Relaxed surfaces of NbV7Ti6S26 (P-3)

Miller indices refer to the conventional cell with roughly a = 12.3 Å, c = 5.8 Å. A slab's termination, or an adsorbate's site, needn't be the most stable one. Unless it was free, the lattice is the bulk crystal's, which may come from another functional.

A (0001) slab (2 Nb, 52 S, 12 Ti and 14 V atoms, net moment 2.7 μB), relaxed in r2SCAN with the first 40 atoms held:
80
Lattice="12.1917 0 0 6.0958 10.5583 0 0 0 25.0723" pbc="T T F"
V 0 0 10.329
V 8.89 0.813 10.313
Ti 5.622 1.613 10.315
V 2.355 2.452 10.313
V 11.245 3.265 10.345
Ti 7.984 4.062 10.315
Ti 4.682 4.883 10.315
Ti 13.606 5.675 10.343
Ti 10.304 6.496 10.343
V 7.042 7.293 10.313
V 15.933 8.106 10.345
Ti 12.665 8.945 10.343
V 9.397 9.745 10.345
S 7.042 0.284 11.737
S 3.704 1.082 11.693
S 9.403 2.666 11.693
S 6.096 3.519 11.737
S 2.821 4.318 11.737
S 11.711 5.121 11.742
S 8.425 5.956 11.737
S 5.181 6.81 11.693
S 14.093 7.581 11.742
S 10.771 8.415 11.742
S 12.667 1.918 11.804
S 7.519 9.188 11.804
S 16.389 10.011 11.804
Nb 0 0 13.268
S 1.898 0.547 14.731
S 10.768 1.37 14.731
S 5.621 8.641 14.731
S 7.516 2.144 14.794
S 4.194 2.977 14.794
S 13.106 3.748 14.843
S 9.862 4.602 14.798
S 6.577 5.438 14.794
S 15.467 6.24 14.798
S 12.192 7.039 14.799
S 8.885 7.892 14.843
S 14.584 9.476 14.843
S 11.246 10.275 14.798
Nb 0 0 7.783
S 1.988 0.574 8.754
S 10.701 1.434 8.754
S 5.599 8.55 8.754
S 7.509 2.144 8.906
S 4.198 2.984 8.906
S 13.106 3.752 8.949
S 9.859 4.613 8.91
S 6.581 5.431 8.906
S 15.459 6.232 8.91
S 12.192 7.039 8.921
S 8.888 7.891 8.949
S 14.581 9.474 8.949
S 11.257 10.272 8.91
V 0 0 16.121
Ti 5.483 1.649 16.199
Ti 8.022 3.923 16.199
Ti 4.783 4.986 16.199
Ti 13.631 5.687 16.197
Ti 10.301 6.468 16.197
Ti 12.643 8.962 16.197
V 8.822 0.691 16.289
V 2.283 2.573 16.289
V 11.374 3.338 16.277
V 7.183 7.295 16.289
V 15.805 8.181 16.277
V 9.395 9.597 16.277
S 7.032 0.269 17.642
S 3.673 1.065 17.565
S 12.664 1.878 17.582
S 9.433 2.649 17.565
S 6.096 3.519 17.615
S 2.813 4.334 17.642
S 8.443 5.955 17.642
S 5.181 6.845 17.565
S 7.486 9.21 17.582
S 16.425 10.028 17.582
S 11.721 5.142 17.654
S 14.07 7.58 17.654
S 10.784 8.395 17.654

A (0001) slab (2 Nb, 52 S, 12 Ti and 14 V atoms, net moment 0.4 μB), relaxed in r2SCAN with the first 27 atoms held:
80
Lattice="12.1917 0 0 6.0958 10.5583 0 0 0 26.5356" pbc="T T F"
Nb 0 0 11.804
S 1.898 0.547 13.268
S 10.768 1.37 13.268
S 7.516 2.144 13.33
S 4.194 2.977 13.33
S 9.862 4.602 13.335
S 6.577 5.438 13.33
S 15.467 6.24 13.335
S 12.192 7.039 13.335
S 5.621 8.641 13.268
S 11.246 10.275 13.335
S 13.106 3.748 13.379
S 8.885 7.892 13.379
S 14.584 9.476 13.379
V 0 0 14.743
V 8.89 0.813 14.727
Ti 5.622 1.613 14.73
V 2.355 2.452 14.727
Ti 7.984 4.062 14.73
Ti 4.682 4.883 14.73
V 7.042 7.293 14.727
V 11.245 3.265 14.759
Ti 13.606 5.675 14.757
Ti 10.304 6.496 14.757
V 15.933 8.106 14.759
Ti 12.665 8.945 14.757
V 9.397 9.745 14.759
S 2 0.577 7.316
S 11.306 10.345 7.35
S 4.286 3.047 7.393
S 12.208 7.075 7.413
S 7.617 2.09 7.451
S 9.966 4.559 7.527
S 6.687 5.473 7.529
S 15.505 6.309 7.485
S 13.045 3.699 7.581
S 8.761 7.855 7.593
S 14.675 9.497 7.576
Ti 5.528 1.693 8.821
V 2.496 2.353 8.823
Ti 13.69 5.546 8.839
Ti 10.421 6.682 8.798
Ti 12.616 9.039 8.767
V 9.468 9.866 8.81
V 0.435 0.123 8.899
Ti 8.103 3.897 8.872
Ti 4.791 4.928 8.89
V 8.632 0.814 9.062
V 15.671 7.996 9.062
V 11.265 3.601 9.157
V 7.266 6.99 9.158
S 16.609 10.087 9.866
S 5.207 6.887 10.216
S 3.796 1.097 10.293
S 12.707 1.962 10.275
S 9.449 2.643 10.32
S 6.123 3.516 10.269
S 2.866 4.312 10.259
S 10.841 8.461 10.259
S 7.586 9.167 10.268
S 6.957 0.269 10.358
S 11.777 5.319 10.393
S 8.557 5.874 10.424
S 14.032 7.568 10.355
S 3.713 1.08 16.122
S 9.392 2.676 16.117
S 5.192 6.804 16.124
S 7.526 9.182 16.124
S 7.034 0.283 16.155
S 12.681 1.949 16.24
S 6.096 3.52 16.15
S 2.822 4.323 16.157
S 11.707 5.129 16.159
S 8.423 5.961 16.158
S 14.092 7.58 16.16
S 10.764 8.417 16.164
S 16.354 10 16.241
Nb 11.92 0.258 17.719
S 7.477 9.24 18.231
S 11.06 1.082 19.504

A (11-20) slab (4 Nb, 104 S, 24 Ti and 28 V atoms), relaxed in r2SCAN:
160
Lattice="11.7556 0 0 0 21.1166 0 0 0 27.4897" pbc="T T F"
S 5.036 2.557 7.163
S 10.917 2.557 7.162
S 5.301 14.543 7.592
S 11.18 14.543 7.592
S 1.058 20.353 7.884
S 6.934 20.353 7.884
S 4.788 5.992 8.113
S 10.668 5.992 8.112
V 0.073 1.044 8.38
V 5.949 1.044 8.38
S 4.658 17.949 8.599
S 10.536 17.949 8.599
S 1.439 11.23 8.705
S 7.316 11.23 8.705
V 0.243 13.091 8.933
V 6.12 13.091 8.933
Ti 5.717 4.105 8.986
Ti 11.596 4.105 8.986
S 4.456 9.162 9.234
S 10.334 9.162 9.234
Ti 5.793 16.165 9.434
Ti 11.671 16.165 9.434
S 1.492 2.245 9.46
S 7.369 2.245 9.459
S 4.461 0.331 9.81
S 10.34 0.331 9.81
V 5.645 7.121 9.923
V 11.524 7.121 9.923
S 1.567 14.377 10.037
S 7.444 14.378 10.037
Ti 5.849 19.373 9.98
Ti 11.728 19.373 9.979
S 1.365 5.411 10.201
S 7.242 5.411 10.201
S 4.445 12.489 10.262
S 10.323 12.49 10.262
Nb 2.929 10.41 10.538
Nb 8.807 10.41 10.538
S 1.43 17.565 10.553
S 7.307 17.565 10.553
V 0 10.593 10.666
V 5.878 10.593 10.666
S 4.431 3.502 10.757
S 10.309 3.502 10.757
S 1.376 8.569 11.014
S 7.253 8.569 11.014
S 4.482 15.645 11.181
S 10.36 15.645 11.181
Ti 0.07 1.515 11.453
Ti 5.947 1.515 11.453
S 1.394 20.748 11.608
S 7.272 20.747 11.608
S 4.385 6.727 11.657
S 10.263 6.727 11.657
V 0.031 13.686 11.779
V 5.909 13.686 11.779
S 4.527 18.982 11.983
S 10.405 18.982 11.983
S 1.515 11.854 12.14
S 7.393 11.855 12.14
Ti 0.029 4.801 12.202
Ti 5.907 4.801 12.202
S 4.406 10.044 12.52
S 10.284 10.044 12.52
S 1.48 2.975 12.64
S 7.357 2.975 12.64
Ti 5.854 17.109 12.645
Ti 11.732 17.109 12.645
V 5.839 8.099 12.971
V 11.717 8.099 12.971
S 4.488 1.058 13.149
S 10.366 1.058 13.148
S 1.428 15.164 13.108
S 7.306 15.165 13.108
S 1.418 6.231 13.487
S 7.296 6.231 13.486
S 4.432 13.244 13.543
S 10.31 13.244 13.542
V 5.869 20.236 13.552
V 11.747 20.237 13.552
V 0.008 11.438 13.938
V 5.886 11.439 13.938
S 1.446 18.431 13.947
S 7.323 18.431 13.947
S 4.46 4.328 14.003
S 10.338 4.328 14.003
S 1.39 9.5 14.341
S 7.268 9.5 14.341
S 4.45 16.51 14.382
S 10.328 16.51 14.382
V 0.039 2.459 14.519
V 5.917 2.459 14.519
S 10.276 7.583 14.85
Ti 0.023 14.566 14.845
Ti 5.901 14.566 14.845
S 4.398 7.583 14.85
S 1.471 0.515 14.97
S 7.349 0.515 14.97
Ti 5.849 5.758 15.288
Ti 11.727 5.757 15.288
S 4.363 19.82 15.35
S 10.241 19.821 15.349
S 1.35 12.693 15.507
S 7.229 12.693 15.507
V 5.847 17.989 15.711
V 11.724 17.989 15.711
S 1.493 3.831 15.833
S 7.37 3.831 15.832
S 4.484 10.927 15.882
S 10.361 10.927 15.882
Ti 5.808 9.043 16.037
Ti 11.686 9.043 16.037
S 1.396 16.03 16.309
S 7.274 16.03 16.309
S 4.502 1.99 16.476
S 10.38 1.99 16.476
S 1.447 7.056 16.733
S 7.325 7.056 16.733
V 0 21.082 16.824
V 5.878 21.082 16.824
S 4.448 14.11 16.937
S 10.326 14.11 16.937
Nb 2.949 0.148 16.952
Nb 8.826 0.148 16.952
S 1.433 19.185 17.228
S 7.311 19.185 17.227
S 4.513 5.147 17.289
S 10.391 5.147 17.288
Ti 0.028 12.302 17.511
Ti 5.906 12.302 17.51
S 4.311 17.297 17.453
S 10.189 17.297 17.453
V 0.232 3.437 17.567
V 6.11 3.437 17.567
S 1.416 10.227 17.68
S 7.294 10.227 17.679
S 4.387 8.313 18.031
S 10.264 8.313 18.03
Ti 0.085 15.51 18.056
Ti 5.963 15.51 18.056
S 1.422 1.397 18.256
S 7.299 1.397 18.256
Ti 0.16 6.453 18.503
Ti 6.039 6.453 18.503
V 5.636 18.584 18.557
V 11.513 18.584 18.557
S 4.439 20.445 18.785
S 10.317 20.445 18.785
S 1.22 13.726 18.891
S 7.098 13.726 18.891
V 5.807 9.515 19.11
V 11.683 9.515 19.11
S 1.088 4.566 19.377
S 6.967 4.566 19.377
S 4.821 11.322 19.606
S 10.698 11.322 19.606
S 0.575 17.132 19.898
S 6.454 17.132 19.897
S 0.839 8.001 20.328
S 6.719 8.002 20.327

A (10-10) slab (4 Nb, 104 S, 24 Ti and 28 V atoms), relaxed in r2SCAN with the first 94 atoms held:
160
Lattice="12.1917 0 0 0 11.7556 0 0 0 36.2073" pbc="T T F"
Ti 6.57 0.014 11.98
Ti 6.57 5.891 11.98
S 11.717 4.402 12.285
S 11.717 10.28 12.285
S 4.675 1.413 12.511
S 4.675 7.291 12.511
V 9.837 0.016 12.819
V 9.837 5.894 12.819
S 2.789 4.514 13.033
S 2.789 10.391 13.033
S 7.997 1.413 13.344
S 7.997 7.291 13.344
V 0.947 5.862 13.632
V 0.947 11.74 13.632
S 6.096 4.47 13.886
S 6.096 10.347 13.886
S 11.277 1.364 14.115
S 11.277 7.242 14.115
Ti 4.208 0.014 14.429
Ti 4.208 5.891 14.429
S 9.371 4.469 14.685
S 9.371 10.347 14.685
S 2.329 1.408 14.969
S 2.329 7.286 14.969
Ti 7.51 0.014 15.25
Ti 7.51 5.891 15.25
S 0.481 4.465 15.488
S 0.481 10.342 15.488
S 5.615 1.413 15.805
S 5.615 7.291 15.805
Ti 10.778 5.864 16.042
Ti 10.778 11.742 16.042
S 3.766 4.469 16.323
S 3.766 10.347 16.323
S 8.916 1.408 16.607
S 8.916 7.286 16.607
Ti 1.888 5.864 16.863
Ti 1.888 11.742 16.863
S 7.01 4.514 17.177
S 7.01 10.391 17.177
S 0 1.408 17.406
S 0 7.286 17.406
V 5.149 0.016 17.66
V 5.149 5.894 17.66
S 10.29 4.465 17.948
S 10.29 10.342 17.948
S 3.307 1.364 18.259
S 3.307 7.242 18.259
V 8.451 5.862 18.473
V 8.451 11.74 18.473
S 1.421 4.465 18.782
S 1.421 10.342 18.782
S 6.571 1.476 19.008
S 6.571 7.353 19.008
Ti 11.718 5.864 19.312
Ti 11.718 11.742 19.312
S 4.673 4.402 19.555
S 4.673 10.28 19.555
S 9.799 1.364 19.843
S 9.799 7.242 19.843
V 2.795 5.862 20.112
V 2.795 11.74 20.112
S 7.994 4.402 20.378
S 7.994 10.28 20.378
S 0.946 1.408 20.642
S 0.946 7.286 20.642
V 6.096 0 20.925
Nb 6.096 2.939 20.925
V 6.096 5.878 20.925
Nb 6.096 8.817 20.925
S 11.246 4.469 21.209
S 11.246 10.347 21.209
S 4.198 1.476 21.473
S 4.198 7.353 21.473
V 9.397 0.016 21.738
V 9.397 5.894 21.738
S 2.392 4.514 22.007
S 2.392 10.391 22.007
S 7.519 1.476 22.296
S 7.519 7.353 22.296
Ti 0.474 0.014 22.538
Ti 0.474 5.891 22.538
S 5.621 4.402 22.843
S 5.621 10.28 22.843
S 10.771 1.413 23.069
S 10.771 7.291 23.069
V 3.741 0.016 23.378
V 3.741 5.894 23.378
S 8.885 4.514 23.592
S 8.885 10.391 23.592
S 1.902 1.413 23.902
S 1.902 7.291 23.902
V 7.042 5.862 24.191
V 7.042 11.74 24.191
S 3.924 5.252 7.099
S 3.924 11.13 7.099
S 7.521 4.911 7.897
S 7.521 10.788 7.898
S 0.603 1.455 8.358
S 0.603 7.332 8.358
V 2.504 0.24 8.453
V 2.504 6.118 8.453
Ti 5.656 5.82 8.842
Ti 5.656 11.698 8.842
S 10.738 4.414 8.991
S 10.738 10.291 8.991
S 3.832 1.576 9.481
S 3.832 7.453 9.481
V 8.755 5.71 9.678
V 8.755 11.588 9.678
S 1.932 4.46 9.84
S 1.932 10.338 9.84
S 7.014 1.422 10.043
S 7.014 7.299 10.043
Nb 12.072 2.927 10.238
Nb 12.072 8.805 10.238
V 0.028 5.874 10.34
V 0.028 11.752 10.34
S 5.145 4.474 10.59
S 5.145 10.352 10.59
S 10.234 1.4 10.769
S 10.234 7.277 10.769
V 3.217 0.063 11.274
V 3.217 5.94 11.274
S 8.44 4.43 11.472
S 8.44 10.308 11.472
S 1.35 1.508 11.739
S 1.35 7.386 11.739
S 0.053 4.513 24.46
S 0.053 10.391 24.46
S 5.206 1.458 24.664
S 5.206 7.336 24.664
Ti 10.333 5.842 24.795
Ti 10.333 11.72 24.795
S 3.332 4.535 25.421
S 3.332 10.412 25.421
S 8.427 1.447 25.526
S 8.427 7.325 25.526
Ti 1.582 0.119 25.954
Ti 1.582 5.997 25.954
S 6.574 4.506 26.124
S 6.574 10.384 26.124
S 11.653 1.442 26.333
S 11.653 7.32 26.333
Ti 4.782 0.251 26.537
Ti 4.782 6.129 26.537
S 9.793 4.373 26.737
S 9.793 10.251 26.737
S 2.902 1.417 27.249
S 2.902 7.295 27.249
Ti 7.969 0.126 27.314
Ti 7.968 6.004 27.314
V 11.078 5.792 27.767
V 11.078 11.67 27.767
S 0.721 4.816 28.119
S 0.721 10.694 28.119
S 6.138 1.031 28.291
S 6.138 6.909 28.29
S 9.605 0.752 29.088
S 9.605 6.63 29.088

A (02-21) slab (4 Nb, 104 S, 24 Ti and 28 V atoms, net moment 1.4 μB), relaxed in r2SCAN with the first 86 atoms held:
160
Lattice="12.1917 0 0 -6.0958 15.801 0 0 0 31.8901" pbc="T T F"
S 5.15 13.977 11.819
S 7.997 10.078 11.938
Ti 6.57 12.031 11.858
S 3.766 5.814 12.112
S 6.571 1.874 12.182
V 5.149 3.861 12.154
S -3.704 13.411 12.384
S -0.915 9.599 12.544
V -2.355 11.468 12.481
Nb 0 15.305 12.631
S 7.01 5.21 12.717
V 8.451 3.341 12.781
S 9.799 1.399 12.878
S 2.329 8.996 13.149
V 0.947 10.949 13.107
S -0.475 12.935 13.08
S 10.29 4.731 13.324
S 0.946 0.833 13.442
Ti -0.474 2.779 13.404
S 2.789 12.352 13.562
Ti 4.208 10.394 13.68
S 5.615 8.434 13.768
S 1.421 4.175 13.944
S 4.198 0.227 14.016
V 2.795 2.246 14
S 6.096 11.815 14.226
Ti 7.51 9.846 14.291
S 8.916 7.901 14.368
V 6.096 1.691 14.595
S 4.673 3.704 14.561
S 1.423 15.478 14.628
S -2.821 11.281 14.821
Ti -1.414 9.337 14.899
S 0 7.368 14.963
V 9.397 1.136 15.189
S 7.994 3.154 15.173
S 4.675 15.008 15.245
S 0.481 10.749 15.421
Ti 1.888 8.788 15.509
S 3.307 6.831 15.627
S -0.946 2.549 15.747
Ti 0.474 0.603 15.786
S -4.194 14.451 15.865
S 3.766 10.187 16.04
S 6.571 6.247 16.109
V 5.149 8.234 16.082
S 2.392 1.983 16.311
V 3.741 0.04 16.408
S -0.915 13.972 16.472
Nb 6.096 3.877 16.558
S 7.01 9.583 16.645
V 8.451 7.714 16.708
S 9.799 5.772 16.805
S 5.621 1.507 17.007
V 0.947 15.322 17.035
S 2.329 13.369 17.077
Ti -0.474 7.152 17.331
S -1.902 9.104 17.252
S 0.946 5.205 17.37
S 8.885 0.924 17.49
Ti 4.208 14.767 17.608
S 5.615 12.807 17.696
S 4.198 4.6 17.943
V 2.795 6.619 17.928
S 1.421 8.548 17.871
S 0 0.387 18.154
Ti -4.682 14.219 18.218
S -3.275 12.274 18.296
V 6.096 6.064 18.522
S 4.673 8.077 18.489
S 7.519 4.05 18.556
S -2.821 15.654 18.748
Ti -1.414 13.71 18.826
S 0 11.741 18.89
V 9.397 5.509 19.116
S 7.994 7.527 19.101
S 10.771 3.58 19.173
S 0.481 15.122 19.349
Ti 1.888 13.161 19.436
S 3.307 11.203 19.554
Ti 0.474 4.976 19.713
S -0.946 6.922 19.674
S 1.902 3.023 19.793
S 6.571 10.62 20.037
V 5.149 12.607 20.01
S 3.766 14.56 19.967
S 4.809 6.851 7.354
S 8.512 8.996 8.001
S 8.149 5.702 8.07
Ti 6.795 7.51 8.194
S 0.59 13.18 8.159
S -0.392 8.566 8.641
S 3.927 15.674 8.609
S -0.886 5.499 8.653
V -2.445 7.236 8.894
Nb -0.073 10.966 8.941
S 3.89 12.444 8.972
V 2.513 14.108 9.022
S 2.238 4.876 9.18
S 7.03 12.283 9.465
S -4.672 15.492 9.505
Ti 4.069 6.351 9.557
V 0.927 6.717 9.584
Ti 5.655 14.164 9.597
S 2.671 8.147 9.69
S 5.525 4.163 9.788
S -1.976 11.754 10.032
V -3.391 13.727 10.217
S 8.926 3.533 10.395
Ti 7.372 5.325 10.439
S 6.138 7.472 10.363
S -1.386 15.108 10.64
S 1.383 11.024 10.726
V 0.03 13.147 10.677
S 0.007 3.043 11.011
Ti -1.425 4.877 11.003
S 9.364 7.003 11.004
S 1.971 14.483 11.172
S 4.731 10.556 11.342
V 3.276 12.408 11.315
S 3.298 2.459 11.629
Ti 2.011 4.382 11.657
S 0.452 6.44 11.668
S 5.195 2.489 20.311
V 3.706 4.408 20.302
S 2.377 6.345 20.267
Nb 6.088 8.203 20.512
S -2.388 10.152 20.48
V -3.626 12.237 20.61
S -5.177 13.965 20.584
V 7.039 3.913 20.901
S 5.603 5.859 20.944
S 8.43 1.941 20.965
S -1.825 13.419 21.225
Ti -0.259 11.281 21.271
Ti 10.313 3.563 21.431
S 8.858 5.364 21.446
S 1.111 9.507 21.506
S 11.629 1.421 21.581
V 2.913 10.94 21.651
S 1.435 12.786 21.879
S 0.047 4.736 22.071
S 4.325 8.985 22.07
Ti 1.569 2.62 22.2
V 6.113 10.477 22.214
S 2.897 0.797 22.278
S 4.658 12.288 22.437
Ti 4.777 2.153 22.512
V -3.06 10.117 22.527
S 7.581 8.509 22.596
S 3.319 4.07 22.765
S -4.297 11.878 22.952
Ti 7.952 1.735 23.171
S 6.131 0.393 23.286
S 6.559 3.637 23.283
S -1.268 10.421 23.563
V 11.052 1.593 23.665
S 9.766 3.341 23.861
S 9.589 0.076 24.07
S 0.707 2.024 24.584

A (0001) slab (4 Nb, 104 S, 24 Ti and 28 V atoms), relaxed in r2SCAN:
160
Lattice="12.1917 0 0 0 21.1166 0 0 0 26.5356" pbc="T T F"
Nb 0.004 0.021 7.773
S 0.456 2.036 8.718
S 10.198 20.56 8.723
S 1.477 19.717 8.755
S 7.039 0.281 8.858
S 9.364 2.757 8.869
S 6.081 3.586 8.903
S 2.838 4.332 8.949
S 11.705 5.162 8.902
S 8.43 6.008 8.897
S 5.143 6.944 8.94
S 1.837 7.609 8.919
S 10.736 8.391 8.906
S 0.895 10.796 8.936
S 6.559 12.483 8.911
S 12.172 14.022 8.935
S 8.869 14.877 8.892
S 5.586 15.694 8.875
S 8.014 18.095 8.91
S 4.69 18.959 8.883
S 3.701 1.152 9.019
S 7.484 9.229 8.951
S 4.188 10.036 8.968
S 9.726 11.564 9.001
S 3.348 13.162 8.967
S 2.267 16.458 8.965
S 11.267 17.348 9.085
V 12.146 0.048 10.218
Ti 5.701 1.589 10.246
V 8.889 0.986 10.278
V 11.102 3.324 10.319
Ti 7.9 4.099 10.308
Ti 4.727 5.144 10.265
Ti 10.289 6.438 10.34
V 7.15 7.395 10.309
V 3.558 8.254 10.313
V 9.405 9.516 10.3
V 2.71 11.22 10.336
Ti 11.555 12.075 10.327
V 8.291 13.043 10.324
V 5.297 13.842 10.342
Ti 1.999 14.384 10.32
Ti 10.722 15.27 10.259
Ti 7.369 16.173 10.301
Ti 6.678 19.478 10.331
V 3.515 20.251 10.293
Ti 1.376 5.604 10.374
Ti 0.484 8.906 10.393
V 6.095 10.619 10.371
Ti 4.118 17.01 10.358
V 2.609 2.606 10.511
V 0.919 17.528 10.543
V 9.688 18.431 10.483
S 1.887 0.543 11.625
S 11.721 19.214 11.641
S 8.512 20.076 11.65
S 10.757 1.392 11.735
S 7.492 2.201 11.726
S 0.903 3.731 11.686
S 6.567 5.491 11.726
S 3.276 6.309 11.726
S 1.397 12.637 11.749
S 3.759 15.126 11.749
S 6.076 17.601 11.714
S 2.778 18.467 11.663
S 5.213 20.843 11.726
S 4.27 3.034 11.797
S 9.812 4.61 11.765
S 12.173 7.002 11.76
S 8.906 7.855 11.79
S 5.592 8.683 11.761
S 2.284 9.472 11.836
S 11.158 10.233 11.764
S 7.94 11.125 11.794
S 4.679 11.903 11.775
S 10.266 13.53 11.753
S 7.019 14.356 11.807
S 0.455 15.884 11.837
S 9.331 16.739 11.8
Nb 0.003 0.043 13.225
Nb 6.088 10.509 13.318
S 3.808 1.081 14.707
S 1.822 7.518 14.746
S 8.953 14.93 14.743
S 5.637 15.785 14.706
S 11.265 17.312 14.736
S 10.343 20.544 14.749
S 7.126 0.319 14.779
S 0.5 1.869 14.782
S 9.377 2.698 14.753
S 6.11 3.55 14.782
S 2.816 4.243 14.817
S 11.716 5.062 14.816
S 8.472 5.943 14.778
S 10.791 8.352 14.817
S 7.527 9.16 14.807
S 0.879 10.826 14.817
S 0.015 14.068 14.828
S 2.333 16.543 14.794
S 8.017 18.14 14.79
S 4.695 19.032 14.794
S 1.413 19.766 14.768
S 5.188 6.821 14.857
S 4.204 10.009 14.918
S 9.771 11.593 14.893
S 6.562 12.455 14.902
S 3.314 13.202 14.88
V 3.483 7.947 16.032
V 5.173 14.141 16
Ti 5.607 1.646 16.15
V 8.595 13.238 16.059
V 8.879 1.037 16.243
V 2.533 2.298 16.23
V 11.133 3.158 16.234
Ti 7.995 4.115 16.203
Ti 4.716 4.949 16.169
Ti 10.383 6.454 16.235
V 7.181 7.228 16.223
V 2.577 11.418 16.25
Ti 11.606 12.191 16.212
Ti 1.974 14.659 16.184
Ti 10.914 15.495 16.241
Ti 4.093 17.285 16.223
V 0.795 17.827 16.201
V 9.993 18.626 16.219
Ti 6.729 19.594 16.216
V 3.381 20.449 16.207
V 12.189 21.048 16.171
Ti 1.364 5.408 16.278
Ti 0.391 8.964 16.297
V 9.394 9.567 16.265
V 6.138 10.504 16.324
Ti 7.561 16.399 16.284
S 2.391 9.401 17.524
S 7.017 14.321 17.458
S 8.557 20.105 17.542
S 1.904 0.516 17.575
S 10.8 1.323 17.591
S 7.547 2.161 17.637
S 4.255 2.943 17.623
S 0.949 3.608 17.603
S 9.853 4.545 17.646
S 6.579 5.391 17.641
S 3.253 6.22 17.593
S 0.011 6.966 17.64
S 10.269 13.574 17.632
S 3.825 15.211 17.578
S 6.112 17.647 17.608
S 2.744 18.506 17.576
S 11.725 19.185 17.632
S 5.197 20.873 17.607
S 8.92 7.795 17.674
S 11.244 10.271 17.685
S 1.401 12.711 17.66
S 0.506 15.975 17.667
S 9.415 16.792 17.651
S 5.635 8.516 17.824
S 8.085 11.109 17.819
S 4.615 11.952 17.788
Nb 6.088 10.531 18.77
